Relaxed structures from a DFT study of these cases:
- C on O's site with added F near the interface of amorphous SiO2 on amorphous InGaZnO4 (model 2)
- C on O's site near the interface of amorphous SiO2 on amorphous InGaZnO4 (model 2)

They can include metastable forms and reference structures, such as a clean host or a free molecule. Learned potentials proposed many of the starting structures, and made any amorphous part.

A periodic cell (CGa20In20O149Si35Zn20, charge +1, net moment 1 μB), relaxed in r2SCAN:
245
Lattice="11 0 0 0 11 0 0 0 26.7144" pbc="T T T"
In 10.998 9.099 0.024
O 3.635 9.167 0.06
O 7.029 1.47 0.163
Zn 9.062 1.271 0.275
O 7.282 3.96 0.439
Zn 10.659 3.741 0.658
O 6.753 6.903 0.687
Zn 5.896 0.14 0.835
O 6.824 9.485 0.858
Zn 2.753 7.654 1.031
Ga 2.597 10.583 1.016
O 9.754 10.632 1.009
O 9.776 7.937 1.292
Zn 2.385 2.572 1.64
O 3.932 6.355 1.646
O 4.243 0.218 1.711
O 1.6 9.157 1.728
O 9.304 5.186 1.82
O 9.595 2.478 1.97
O 1.073 4.083 2.01
O 1.616 0.876 2.088
In 8.525 9.326 2.263
Zn 10.555 6.617 2.391
Zn 10.572 0.739 2.481
In 7.894 3.644 2.527
In 5.727 6.816 2.52
O 3.673 3.397 2.73
In 2.795 5.228 3
O 1.378 6.854 3.178
O 6.64 2.238 3.436
O 7.416 7.839 3.403
Ga 4.615 10.497 3.393
O 6.783 5.19 3.525
Ga 1.909 8.655 3.517
O 3.815 8.857 3.574
O 8.994 10.889 3.625
In 10.879 3.581 3.669
O 6.391 10.437 3.744
Zn 4.791 2.537 3.993
Zn 1.923 0.839 4.067
O 0.246 1.692 4.338
Ga 8.275 6.199 4.326
O 4.529 6.349 4.323
O 9.943 6.922 4.313
Ga 7.413 0.875 4.423
O 3.799 0.764 4.508
O 1.092 10.034 4.461
O 9.161 4.306 4.601
O 1.531 4.608 4.85
Zn 6.935 8.896 5.034
Zn 10.065 0.256 5.243
Ga 5.725 5.182 5.214
In 0.665 6.488 5.373
Ga 4.037 7.797 5.383
O 4.395 3.854 5.477
O 2.209 7.929 5.457
O 8.62 1.516 5.715
O 7.09 6.692 5.753
O 5.17 9.146 6.045
O 6.095 1.169 6.202
Ga 2.695 3.951 6.22
Ga 1.262 9.566 6.275
O 8.071 9.855 6.257
O 6.891 4.301 6.418
In 4.339 0.192 6.521
In 8.902 3.395 6.586
O 0.077 8.141 6.68
O 0.139 0.01 6.841
O 2.513 2.198 6.79
O 4.369 6.735 7.009
O 2.738 10.081 7.236
Zn 7.685 0.507 7.349
Zn 5.957 2.814 7.256
Ga 0.861 1.564 7.469
O 10.803 3.067 7.5
O 1.935 5.222 7.47
Ga 7.393 5.876 7.464
Zn 5.559 8.151 7.704
Ga 8.587 8.896 7.722
O 9.163 5.278 7.778
C 10.37 8.24 7.854
O 7.798 2.287 8.243
Ga 3.128 6.402 8.312
O 7.325 7.625 8.297
O 4.674 3.619 8.374
Zn 0.16 4.744 8.387
O 4.519 0.587 8.701
Zn 3.323 2.282 8.767
O 7.987 10.127 9.043
O 2.197 7.816 9.136
O 1.615 1.323 9.176
O 6.939 5.155 9.162
In 3.312 9.772 9.21
Ga 0.342 7.688 9.42
O 4.963 8.556 9.477
Ga 8.74 5.553 9.791
O 10.723 5.965 9.829
Ga 5.349 4.486 9.889
O 3.988 5.819 9.856
Ga 8.439 2.383 9.951
O 9.889 1.245 10.128
Zn 9.507 10.37 10.269
In 6.862 8.68 10.437
Ga 0.565 1.838 10.59
In 5.07 1.041 10.691
O 4.011 2.847 10.721
O 9.091 3.953 10.678
O 10.976 9.022 10.742
O 1.075 3.577 10.975
O 7.115 1.795 11.143
O 8.203 6.897 11.053
O 3.291 10.644 11.107
Ga 3.965 6.924 11.329
O 5.866 10.356 11.569
Ga 2.772 3.791 11.687
O 5.872 4.639 11.705
O 8.45 9.551 11.766
Zn 10.581 4.577 11.868
In 1.489 9.966 11.898
O 5.529 7.677 12.053
O 0.806 0.936 12.178
O 2.844 8.167 12.177
O 3.053 5.559 12.329
In 9.702 7.931 12.356
Zn 6.886 3.231 12.573
O 10.894 6.281 12.63
In 7.411 0.153 12.728
In 6.92 6.164 12.734
In 4.389 9.518 12.923
Zn 1.555 6.921 13.196
O 2.747 3.205 13.428
O 0.445 8.84 13.515
O 6.123 1.801 13.612
O 10.414 3.416 13.648
O 8.061 4.508 13.553
O 9.016 0.633 13.856
In 0.981 2.05 13.906
O 8.312 7.322 13.884
O 2.517 10.336 13.876
In 3.572 4.913 14.298
O 5.704 10.418 14.295
O 5.401 6.023 14.385
Si 9.206 3.969 14.598
Si 1.227 9.738 14.646
Si 5.613 0.937 14.894
O 0.216 10.958 15.048
O 2.25 6.401 15.08
Si 9.562 10.881 15.148
O 9.011 9.377 15.223
O 4.12 1.361 15.332
Si 8.258 7.97 15.367
O 8.422 2.876 15.491
O 4.138 8.082 15.517
O 9.837 4.982 15.72
Si 5.409 7.063 15.653
O 1.655 2.438 15.753
O 6.684 8.011 15.751
O 1.595 8.848 15.926
Si 2.655 7.64 16.075
O 6.603 1.123 16.166
Si 3.169 2.328 16.19
O 3.947 3.864 16.178
O 9.181 0.6 16.537
Si 8.046 1.746 16.569
O 8.965 7.211 16.584
O 5.202 6.088 16.929
Si 9.425 5.754 17.09
Si 4.719 4.639 17.452
O 2.777 7.373 17.642
O 3.179 1.893 17.722
O 5.949 3.751 17.924
O 8.217 4.997 17.851
O 8.073 2.344 18.063
O 10.584 6.003 18.184
O 0.754 0.729 18.381
Si 7.456 3.753 18.537
O 3.665 4.798 18.636
Si 2.005 1.719 18.808
O 1.398 3.149 19.245
Si 2.643 7.851 19.188
O 9.844 9.723 19.227
O 3.062 9.391 19.427
Si 10.862 10.975 19.526
O 1.138 7.53 19.638
Si 10.906 6.496 19.704
O 2.858 1.022 19.996
O 7.48 3.838 20.14
Si 3.845 5.38 20.149
O 3.613 6.966 20.109
O 9.977 1.084 20.328
O 9.737 7.374 20.424
Si 2.562 10.517 20.496
O 0.252 5.15 20.552
O 5.348 5.218 20.622
Si 9.31 8.933 20.588
O 0.968 10.367 20.555
Si 1.323 3.934 20.661
O 7.719 8.983 20.946
O 2.764 4.587 21.041
Si 6.578 4.476 21.328
O 7.788 0.504 21.824
Si 9.411 0.555 21.759
O 1.009 2.789 21.755
O 9.834 9.94 21.816
O 3.171 10.395 21.96
O 7.409 5.564 22.147
O 5.944 3.315 22.243
O 5.658 9.877 22.219
Si 7.251 9.986 22.165
O 10.024 1.502 22.913
Si 4.424 10.628 22.924
O 4.869 1.146 23.208
Si 0.45 2.244 23.156
O 9.683 5.024 23.282
O 8.913 7.441 23.33
Si 8.329 5.921 23.423
Si 5.33 2.644 23.551
O 7.818 9.719 23.674
O 1.335 1.21 24.048
O 3.979 3.375 24.131
O 0.495 3.493 24.163
O 1.028 6.027 24.161
Si 8.904 8.706 24.338
O 3.99 9.99 24.333
Si 10.84 4.935 24.383
O 6.472 2.748 24.71
O 7.584 5.64 24.801
O 3.272 7.411 24.751
O 10.31 9.283 24.81
Si 2.104 6.416 25.302
Si 4.087 8.712 25.291
O 5.653 8.323 25.39
Si 1.171 1.345 25.667
Si 3.493 3.555 25.66
O 8.225 8.169 25.751
O 2.805 5.008 25.851
O 10.293 5.001 25.916
O 2.399 2.406 26.213
O 10.789 1.961 26.259
Si 6.39 2.903 26.323
O 1.492 10.867 26.26
O 1.339 7.203 26.497
Si 6.798 8.252 26.499
O 4.79 3.202 26.61
In 8.426 5.771 26.671

A periodic cell (CGa20In20O149Si35Zn20, charge +1, net moment 1 μB), relaxed in r2SCAN:
245
Lattice="11 0 0 0 11 0 0 0 26.7144" pbc="T T T"
In 0.004 9.086 -0.003
O 3.599 9.139 0.082
O 7.035 1.492 0.153
Zn 9.065 1.256 0.274
O 7.288 3.991 0.416
Zn 10.657 3.735 0.659
O 6.76 6.925 0.684
Zn 5.896 0.162 0.817
O 6.824 9.505 0.851
Ga 2.586 10.562 1.032
O 9.764 10.605 0.994
Zn 2.695 7.63 1.093
O 9.739 7.87 1.196
O 3.929 6.339 1.642
O 4.247 0.21 1.701
Zn 2.394 2.569 1.653
O 9.329 5.16 1.812
O 1.564 9.168 1.766
O 9.587 2.452 1.969
O 1.076 4.062 2.009
O 1.624 0.873 2.098
In 8.544 9.28 2.229
Zn 10.589 6.61 2.344
Zn 10.595 0.73 2.457
In 7.899 3.651 2.478
In 5.711 6.819 2.505
O 3.675 3.407 2.741
In 2.789 5.237 3.03
O 1.39 6.843 3.082
O 6.653 2.243 3.401
O 7.388 7.852 3.389
Ga 4.62 10.481 3.377
O 6.809 5.191 3.504
Ga 1.877 8.629 3.571
O 3.81 8.854 3.576
O 9.017 10.856 3.593
In 10.9 3.588 3.676
O 6.396 10.439 3.755
Zn 4.798 2.519 3.973
Zn 1.924 0.809 4.084
O 9.926 6.995 4.204
Ga 7.471 0.87 4.317
O 0.257 1.695 4.34
Ga 8.289 6.226 4.287
O 4.552 6.336 4.328
O 3.814 0.76 4.488
O 1.081 10.036 4.528
O 9.215 4.351 4.631
O 1.536 4.636 4.88
Zn 6.94 8.905 5.024
Zn 10.115 0.229 5.215
Ga 5.75 5.154 5.176
Ga 4.016 7.787 5.376
O 2.193 7.862 5.39
O 4.425 3.823 5.481
In 0.521 6.458 5.488
O 8.625 1.492 5.659
O 7.113 6.673 5.75
O 5.194 9.119 6.048
O 6.102 1.127 6.228
Ga 2.714 3.923 6.204
O 8.204 9.786 6.241
O 6.904 4.264 6.394
Ga 1.183 9.512 6.361
In 4.322 0.186 6.497
In 8.919 3.37 6.55
O 2.537 2.155 6.762
O 0.088 0.04 6.894
O 4.353 6.735 7.021
C 0.095 8.006 6.968
Zn 5.961 2.784 7.236
O 2.739 10.068 7.223
Zn 7.733 0.51 7.26
Ga 7.391 5.821 7.438
Ga 0.868 1.577 7.452
O 10.809 3.076 7.462
O 2.057 5.031 7.616
Zn 5.576 8.106 7.696
Ga 8.537 8.879 7.744
O 9.142 5.237 7.803
O 10.239 8.155 8.046
O 7.838 2.26 8.222
Zn 0.168 4.793 8.268
Ga 3.136 6.354 8.321
O 7.373 7.58 8.294
O 4.726 3.583 8.401
O 4.518 0.59 8.702
Zn 3.324 2.301 8.745
O 2.185 7.801 9.125
O 8.051 10.088 9.061
O 1.62 1.369 9.175
O 6.925 5.161 9.163
In 3.35 9.775 9.179
Ga 0.399 7.645 9.523
O 5.005 8.561 9.464
Ga 8.725 5.557 9.772
O 10.711 5.989 9.752
Ga 8.446 2.405 9.934
Ga 5.353 4.477 9.905
O 4.013 5.832 9.879
O 9.893 1.275 10.161
Zn 9.52 10.414 10.305
In 6.871 8.681 10.466
Ga 0.578 1.866 10.591
In 5.081 1.057 10.668
O 4.016 2.859 10.741
O 9.082 3.975 10.687
O 10.996 9.05 10.675
O 1.067 3.591 11.032
O 7.122 1.812 11.135
O 8.208 6.908 11.057
O 3.312 10.627 11.094
Ga 3.985 6.914 11.358
O 5.885 10.372 11.561
Ga 2.776 3.793 11.705
O 5.879 4.652 11.722
O 8.473 9.568 11.784
Zn 10.554 4.561 11.903
In 1.508 9.979 11.881
O 5.54 7.691 12.073
O 0.818 0.938 12.172
O 2.848 8.166 12.172
O 3.061 5.561 12.352
In 9.693 7.942 12.379
Zn 6.894 3.238 12.573
O 10.919 6.309 12.552
In 7.412 0.176 12.734
In 6.927 6.165 12.75
In 4.395 9.533 12.911
Zn 1.569 6.914 13.196
O 2.76 3.203 13.445
O 0.442 8.859 13.48
O 6.13 1.815 13.623
O 8.073 4.511 13.562
O 10.421 3.425 13.67
O 9.016 0.647 13.864
In 0.991 2.052 13.905
O 8.32 7.317 13.902
O 2.519 10.338 13.868
In 3.582 4.909 14.317
O 5.707 10.429 14.289
O 5.405 6.029 14.395
Si 9.207 3.974 14.619
Si 1.223 9.742 14.63
Si 5.616 0.945 14.899
O 0.216 10.96 15.043
O 2.247 6.399 15.08
O 9.011 9.382 15.22
Si 9.562 10.889 15.153
O 4.123 1.362 15.342
Si 8.254 7.977 15.383
O 8.424 2.882 15.51
O 4.13 8.084 15.523
O 9.834 4.999 15.729
Si 5.404 7.07 15.662
O 1.655 2.431 15.758
O 6.678 8.023 15.754
O 1.578 8.838 15.902
Si 2.645 7.641 16.076
O 6.607 1.123 16.172
Si 3.168 2.325 16.202
O 3.947 3.863 16.19
O 9.184 0.603 16.544
Si 8.047 1.748 16.584
O 8.955 7.221 16.603
O 5.196 6.092 16.936
Si 9.422 5.763 17.106
Si 4.718 4.643 17.465
O 2.759 7.386 17.645
O 3.177 1.893 17.732
O 5.951 3.756 17.931
O 8.22 4.997 17.862
O 8.069 2.344 18.076
O 10.585 6.013 18.192
O 0.752 0.732 18.385
Si 7.455 3.755 18.552
O 3.66 4.801 18.642
Si 2.001 1.721 18.82
Si 2.635 7.858 19.196
O 9.838 9.728 19.222
O 1.396 3.154 19.252
O 3.057 9.398 19.435
Si 10.857 10.978 19.528
Si 10.9 6.503 19.715
O 1.132 7.537 19.652
O 2.852 1.025 20.009
O 3.61 6.971 20.107
O 7.478 3.841 20.152
Si 3.841 5.385 20.157
O 9.972 1.092 20.323
O 9.724 7.382 20.422
Si 2.554 10.52 20.509
O 0.246 5.154 20.557
O 5.347 5.225 20.619
Si 9.294 8.941 20.584
O 0.96 10.369 20.558
Si 1.318 3.937 20.67
O 7.702 8.998 20.933
O 2.759 4.594 21.047
Si 6.567 4.476 21.339
O 7.774 0.519 21.803
Si 9.399 0.565 21.753
O 1.003 2.79 21.759
O 9.82 9.95 21.807
O 3.155 10.395 21.974
O 5.915 3.309 22.231
O 7.393 5.556 22.169
O 5.641 9.887 22.225
Si 7.234 10.003 22.154
O 10.015 1.504 22.91
Si 4.407 10.628 22.944
O 4.85 1.148 23.224
Si 0.442 2.243 23.16
O 9.684 5.046 23.28
O 8.89 7.46 23.308
Si 8.326 5.935 23.431
Si 5.313 2.648 23.553
O 7.813 9.748 23.657
O 1.329 1.21 24.051
O 3.967 3.385 24.134
O 0.481 3.493 24.163
O 1.032 6.026 24.156
Si 8.892 8.726 24.32
Si 10.839 4.941 24.383
O 3.967 9.994 24.352
O 6.467 2.765 24.697
O 3.265 7.41 24.747
O 7.604 5.664 24.82
O 10.306 9.288 24.786
Si 2.1 6.418 25.304
Si 4.061 8.712 25.31
O 5.631 8.339 25.397
Si 1.174 1.341 25.673
Si 3.488 3.561 25.667
O 8.201 8.203 25.725
O 2.795 5.011 25.859
O 10.302 5.005 25.917
O 2.401 2.404 26.216
O 10.79 1.955 26.263
Si 6.396 2.927 26.311
O 1.494 10.863 26.264
O 1.327 7.211 26.491
Si 6.787 8.272 26.492
O 4.794 3.212 26.606
In 8.466 5.831 26.685

A periodic cell (CGa20In20O149Si35Zn20, charge -1, net moment 1 μB), relaxed in r2SCAN:
245
Lattice="11 0 0 0 11 0 0 0 26.7144" pbc="T T T"
In 10.976 9.094 0.018
O 3.543 9.139 0.089
O 7.024 1.479 0.191
Zn 9.059 1.257 0.323
O 7.268 3.987 0.439
Zn 10.637 3.738 0.687
O 6.736 6.927 0.676
O 6.827 9.515 0.861
Zn 5.927 0.187 1.004
O 9.755 10.596 1.015
Zn 2.669 7.643 1.144
Ga 2.547 10.56 1.068
O 9.69 7.861 1.165
O 3.918 6.345 1.629
O 4.205 0.188 1.732
Zn 2.366 2.519 1.72
O 9.325 5.143 1.788
O 1.51 9.158 1.792
O 9.57 2.449 1.973
O 1.071 4.038 2.02
O 1.585 0.838 2.15
Zn 10.551 6.605 2.302
In 8.524 9.274 2.27
Zn 10.529 0.706 2.539
In 7.89 3.64 2.531
In 5.702 6.797 2.522
O 3.727 3.391 2.659
In 2.834 5.2 3.022
O 1.372 6.835 3.096
O 6.629 2.22 3.407
O 7.352 7.846 3.391
Ga 4.548 10.465 3.428
O 6.791 5.188 3.512
Ga 1.797 8.671 3.632
O 3.695 8.86 3.611
O 8.95 10.857 3.604
In 10.902 3.535 3.704
O 6.343 10.445 3.679
Zn 4.777 2.52 3.976
Zn 1.85 0.744 4.183
O 9.884 7.075 4.151
O 0.186 1.637 4.349
Ga 8.275 6.23 4.317
O 4.505 6.347 4.326
Ga 7.361 0.86 4.441
O 3.755 0.769 4.497
O 9.227 4.393 4.619
O 0.947 9.987 4.637
O 1.593 4.557 4.817
Zn 6.904 8.927 5.011
Ga 5.726 5.182 5.228
In 0.587 6.401 5.173
Zn 10.013 0.15 5.281
O 4.413 3.833 5.44
Ga 3.952 7.78 5.426
O 2.103 7.845 5.484
O 8.606 1.504 5.684
O 7.083 6.645 5.749
O 5.144 9.138 5.993
O 6.107 1.07 6.189
Ga 2.735 3.903 6.23
O 8.174 9.797 6.171
O 6.894 4.252 6.408
In 4.247 0.221 6.524
Ga 1.024 9.464 6.549
In 8.928 3.357 6.578
O 2.561 2.114 6.725
O 0.036 0.107 6.955
O 4.433 6.737 7.012
O 10.866 6.784 7.014
O 2.68 10.034 7.237
Zn 7.757 0.42 7.345
Zn 6.026 2.724 7.263
O 10.899 3.212 7.314
Ga 0.854 1.653 7.447
Ga 7.388 5.81 7.481
C 10.783 8.179 7.454
O 2.142 5.014 7.612
Zn 5.751 8.131 7.595
Ga 8.907 8.806 7.559
O 9.05 5.076 7.909
Zn 0.131 5.047 8.133
O 7.84 2.231 8.245
O 7.563 7.613 8.191
Ga 3.211 6.336 8.324
O 4.786 3.557 8.405
O 4.511 0.6 8.671
Zn 3.337 2.339 8.758
O 8.248 10.063 8.888
O 1.616 1.491 9.164
O 6.886 5.27 9.23
O 2.326 7.75 9.218
In 3.414 9.707 9.168
Ga 0.424 7.812 9.281
O 5.157 8.608 9.347
Ga 8.756 5.614 9.794
O 10.669 6.154 9.76
Ga 8.462 2.467 9.949
Ga 5.373 4.463 9.943
O 4.044 5.801 9.897
O 9.913 1.346 10.165
Zn 9.623 10.451 10.199
In 7.002 8.724 10.335
In 5.106 1.071 10.638
Ga 0.591 1.927 10.606
O 0.051 9.095 10.649
O 4.041 2.895 10.748
O 9.061 4.032 10.745
O 7.145 1.864 11.147
O 1.076 3.633 11.107
O 8.205 6.958 11.072
O 3.391 10.633 11.08
Ga 3.962 6.938 11.329
O 5.973 10.385 11.49
Ga 2.803 3.828 11.714
O 8.552 9.63 11.7
O 5.877 4.673 11.784
In 1.553 10.004 11.841
Zn 10.563 4.624 11.902
O 5.521 7.717 12.034
O 0.869 0.97 12.164
O 2.852 8.193 12.178
In 9.749 7.979 12.29
O 3.052 5.598 12.356
Zn 6.93 3.281 12.599
In 7.479 0.207 12.668
In 6.936 6.236 12.73
O 10.887 6.315 12.675
In 4.458 9.555 12.828
Zn 1.574 6.954 13.171
O 2.822 3.235 13.465
O 0.468 8.897 13.476
O 6.21 1.832 13.647
O 8.092 4.577 13.608
O 10.421 3.415 13.689
O 9.029 0.638 13.893
In 1.035 2.09 13.886
O 8.326 7.428 13.872
O 2.563 10.373 13.854
In 3.638 4.965 14.291
O 5.742 10.432 14.257
O 5.441 6.094 14.426
Si 9.223 3.988 14.629
Si 1.268 9.776 14.605
Si 5.676 0.934 14.885
O 0.262 10.989 15.048
O 2.293 6.433 15.086
Si 9.614 10.905 15.172
O 9.077 9.402 15.329
O 4.191 1.375 15.353
Si 8.289 8.009 15.377
O 8.402 2.916 15.526
O 4.17 8.126 15.618
Si 5.443 7.117 15.701
O 1.7 2.436 15.756
O 9.889 4.961 15.774
O 6.723 8.06 15.805
O 1.617 8.881 15.896
Si 2.666 7.672 16.081
O 6.656 1.078 16.182
Si 3.219 2.346 16.176
O 3.992 3.887 16.183
O 9.258 0.658 16.557
Si 8.075 1.752 16.579
O 8.971 7.192 16.579
O 5.243 6.117 16.972
Si 9.452 5.758 17.111
Si 4.75 4.66 17.455
O 3.211 1.922 17.72
O 2.718 7.386 17.658
O 5.976 3.772 17.944
O 8.268 4.998 17.913
O 8.081 2.339 18.084
O 10.613 6.044 18.201
O 0.776 0.741 18.371
Si 7.478 3.75 18.56
O 3.684 4.801 18.636
Si 2.028 1.735 18.79
O 1.406 3.155 19.246
Si 2.642 7.856 19.202
O 9.859 9.733 19.214
O 3.063 9.398 19.442
Si 10.872 10.993 19.507
Si 10.913 6.507 19.729
O 1.157 7.53 19.718
O 2.874 1.033 19.984
Si 3.853 5.385 20.145
O 3.643 6.975 20.097
O 7.478 3.816 20.168
O 9.976 1.102 20.299
O 9.734 7.392 20.429
Si 2.565 10.537 20.497
O 0.237 5.143 20.561
O 5.347 5.206 20.639
Si 9.307 8.953 20.576
O 0.97 10.396 20.551
Si 1.322 3.935 20.664
O 7.712 9.013 20.92
O 2.757 4.609 21.035
Si 6.57 4.456 21.35
Si 9.402 0.578 21.73
O 7.777 0.529 21.778
O 1.023 2.784 21.756
O 9.828 9.966 21.795
O 3.165 10.419 21.963
Si 7.239 10.014 22.143
O 7.398 5.547 22.166
O 5.646 9.89 22.222
O 5.923 3.299 22.26
O 10.013 1.521 22.885
Si 4.408 10.622 22.952
O 4.863 1.136 23.247
Si 0.445 2.245 23.157
O 9.691 5.065 23.276
O 8.865 7.471 23.298
Si 8.323 5.938 23.431
Si 5.319 2.639 23.584
O 7.825 9.77 23.641
O 1.31 1.204 24.056
O 0.48 3.501 24.147
O 3.965 3.37 24.151
O 1.029 6.027 24.178
Si 8.878 8.729 24.322
O 3.938 9.97 24.337
Si 10.833 4.943 24.392
O 6.471 2.749 24.727
O 7.6 5.658 24.814
O 3.253 7.398 24.771
O 10.299 9.27 24.788
Si 2.093 6.406 25.339
Si 4.033 8.712 25.333
O 5.606 8.361 25.418
Si 1.153 1.338 25.684
Si 3.477 3.539 25.689
O 8.165 8.215 25.707
O 2.788 4.992 25.869
O 10.281 4.993 25.914
O 2.385 2.387 26.216
O 10.766 1.959 26.251
Si 6.388 2.907 26.347
O 1.468 10.862 26.279
O 1.314 7.191 26.523
Si 6.77 8.288 26.508
O 4.784 3.19 26.615
In 8.435 5.82 26.695

A periodic cell (CGa20In20O149Si35Zn20, charge +4), relaxed in HSE06:
245
Lattice="11 0 0 0 11 0 0 0 26.7144" pbc="T T T"
O 4.891 3.277 0
O 3.857 9.153 0.133
Zn 10.575 3.374 0.357
O 6.651 1.2 0.536
O 7.447 3.622 0.53
O 6.807 6.705 0.628
Zn 5.659 10.561 0.802
O 7.022 9.264 0.917
O 9.807 10.484 0.98
Ga 2.699 10.53 1.098
Zn 2.835 7.661 1.179
O 10.105 7.768 1.326
Zn 0.058 0.836 1.381
Zn 8.357 0.777 1.372
Zn 2.501 2.891 1.368
Zn 0.178 6.145 1.448
O 0.938 4.147 1.664
O 4.008 6.309 1.71
O 1.626 9.179 1.783
O 9.662 2.34 1.92
O 1.867 1.07 1.961
O 9.191 5.289 1.969
O 4.272 10.841 2.037
In 8.889 9.084 2.341
In 5.868 6.597 2.484
In 7.993 3.473 2.658
O 1.395 6.719 2.951
O 3.291 3.365 3.072
O 8.365 10.963 3.248
O 7.624 7.651 3.332
In 0.108 3.507 3.42
In 3.005 5.459 3.377
O 6.645 2.149 3.551
O 6.978 5.116 3.586
Ga 8.727 6.047 3.649
Ga 1.274 8.491 3.552
Ga 4.373 10.297 3.765
Zn 2.252 1.47 3.86
Zn 4.869 2.662 3.964
O 10.621 9.465 3.959
O 3.094 9.058 4.231
Zn 10.085 0.412 4.328
O 4.71 6.309 4.288
O 0.475 1.761 4.402
O 9.441 4.183 4.364
O 6 10.086 4.543
Ga 7.177 0.685 4.601
O 3.916 0.919 4.566
O 9.71 6.926 4.988
Zn 6.907 8.421 5.018
O 1.665 4.645 5.064
Ga 5.905 5.262 5.261
O 1.207 7.877 5.456
O 8.791 1.275 5.567
O 4.657 3.827 5.634
Ga 10.078 8.703 5.607
In 0.319 5.994 5.998
Ga 2.901 8.416 6.001
O 8.322 9.271 6.05
Ga 2.895 3.851 6.244
O 6.621 6.846 6.242
In 9.234 3.225 6.344
O 7.259 4.358 6.264
O 6.316 1.174 6.362
In 4.356 0.625 6.621
O 2.666 2.041 6.719
O 0.268 10.937 6.661
O 3.74 7.101 6.95
O 3.243 9.905 7.043
O 9.721 5.114 7.129
C 0.094 9.733 7.079
Ga 8.024 5.911 7.174
Zn 6.344 3 7.329
Zn 8.078 0.684 7.356
Ga 1.016 1.52 7.437
O 0.018 2.994 7.523
O 1.044 6.4 7.916
Zn 5.445 7.242 7.898
Ga 8.008 8.884 7.852
O 2.81 4.425 7.988
O 8.149 2.49 8.128
O 0.646 9.334 8.142
O 8.884 7.339 8.183
Ga 2.869 6.279 8.378
O 6.318 8.76 8.629
O 8.57 10.405 8.628
O 4.353 0.806 8.704
Zn 3.405 2.748 8.828
Zn 0.093 4.661 8.759
O 7.125 5.607 8.847
O 5.424 3.271 8.993
O 1.554 1.04 9.138
In 2.87 10.294 9.053
Ga 0.503 7.684 9.388
O 4.463 6.236 9.515
O 2.401 7.71 9.682
Ga 5.718 4.877 9.841
Ga 8.693 6.089 9.837
Ga 8.565 2.616 9.918
O 10.555 6.22 9.963
O 9.92 1.416 10.18
Zn 9.585 10.515 10.249
In 5.273 1.498 10.472
O 9.03 4.29 10.488
Ga 0.643 1.868 10.556
O 0.928 3.711 10.696
In 6.677 8.899 10.658
O 10.887 9.023 10.68
O 3.553 2.626 10.765
O 3.14 10.356 11.025
O 7.248 2.012 11.104
Ga 3.57 7.169 11.174
O 7.948 7.151 11.158
O 5.744 10.676 11.391
Ga 2.59 3.884 11.619
O 6.003 4.804 11.629
O 8.361 9.771 11.634
O 5.235 7.92 11.849
Zn 10.423 4.708 11.885
In 1.348 9.967 11.933
O 3.117 5.595 12.047
O 0.851 1.034 12.158
In 9.558 8.092 12.361
O 2.649 8.19 12.48
Zn 6.972 3.408 12.595
In 7.305 0.339 12.669
O 10.698 6.41 12.702
In 6.718 6.363 12.816
In 4.194 9.695 12.861
O 2.416 3.505 13.387
Zn 1.261 7.124 13.414
O 6.071 1.976 13.502
O 10.272 3.491 13.57
O 8.008 4.731 13.592
O 0.239 9.021 13.552
O 8.905 0.618 13.836
O 8.092 7.592 13.845
In 0.84 2.132 13.924
O 2.367 10.478 13.889
O 5.563 10.608 14.129
In 3.389 5.116 14.219
O 5.208 6.256 14.351
Si 9.141 4.092 14.602
Si 1.095 9.889 14.681
Si 5.504 1.119 14.775
O 0.096 0.111 15.073
O 2.115 6.527 15.11
O 4.026 1.605 15.17
Si 9.446 10.946 15.171
O 8.974 9.427 15.344
O 8.341 2.975 15.443
Si 8.109 8.087 15.4
O 3.975 8.257 15.576
O 1.56 2.545 15.732
O 9.853 5.036 15.717
Si 5.244 7.252 15.68
O 6.534 8.179 15.769
O 1.436 8.951 15.93
O 6.49 1.238 16.045
Si 3.079 2.475 16.144
O 3.798 4.036 16.145
Si 2.512 7.766 16.122
O 9.042 0.694 16.519
Si 7.922 1.841 16.513
O 8.761 7.173 16.521
O 5.029 6.242 16.912
Si 9.43 5.824 17.081
Si 4.677 4.744 17.392
O 3.16 1.934 17.638
O 6.024 3.935 17.598
O 2.619 7.419 17.665
O 7.952 2.381 18.019
O 8.361 5.007 17.955
O 10.63 6.227 18.081
O 0.783 0.739 18.401
Si 7.403 3.822 18.45
O 3.836 4.72 18.74
Si 2.054 1.715 18.789
Si 2.667 7.825 19.237
O 9.914 9.747 19.234
O 1.439 3.126 19.26
O 3.06 9.368 19.458
Si 10.906 0.007 19.561
Si 10.905 6.51 19.665
O 1.228 7.413 19.815
O 2.951 1.004 19.935
O 7.214 3.855 20.029
O 3.774 6.964 20.018
Si 3.844 5.375 20.232
O 9.992 1.081 20.383
O 0.071 5.074 20.41
O 9.752 7.391 20.388
Si 2.614 10.53 20.498
Si 1.235 3.968 20.617
Si 9.351 8.943 20.563
O 1.019 10.444 20.608
O 7.765 8.991 20.931
O 2.585 4.761 21.011
O 5.157 5.073 21.069
Si 6.57 4.407 21.388
Si 9.471 0.512 21.812
O 0.974 2.888 21.795
O 9.881 9.898 21.827
O 7.856 0.461 21.951
O 7.53 5.51 22.04
O 3.249 10.397 21.957
Si 7.329 9.927 22.2
O 5.737 9.811 22.273
O 6.339 3.178 22.409
Si 4.496 10.573 22.926
O 10.132 1.41 22.982
O 4.923 1.092 23.236
Si 0.515 2.217 23.162
O 9.748 4.906 23.317
O 9.003 7.301 23.328
Si 8.384 5.804 23.358
Si 5.564 2.503 23.612
O 7.896 9.574 23.7
O 1.533 1.198 23.953
O 4.288 3.411 24.125
O 0.512 3.388 24.293
O 1.067 5.951 24.282
Si 8.996 8.567 24.315
O 4.075 9.919 24.348
Si 10.881 4.853 24.424
O 7.572 5.468 24.697
O 10.427 9.12 24.766
O 6.556 2.389 24.912
O 3.304 7.399 24.867
Si 4.208 8.666 25.319
Si 2.2 6.329 25.362
O 5.767 8.253 25.427
Si 1.49 1.241 25.56
Si 3.717 3.556 25.598
O 2.946 4.944 25.843
O 8.365 7.986 25.753
O 10.28 4.939 25.98
O 2.672 2.345 26.1
O 1.766 10.774 26.218
O 0.152 1.731 26.319
Si 6.393 2.628 26.494
Si 6.946 8.097 26.496
In 8.307 5.474 26.576
O 1.44 7.021 26.639
In 0.057 8.994 26.662
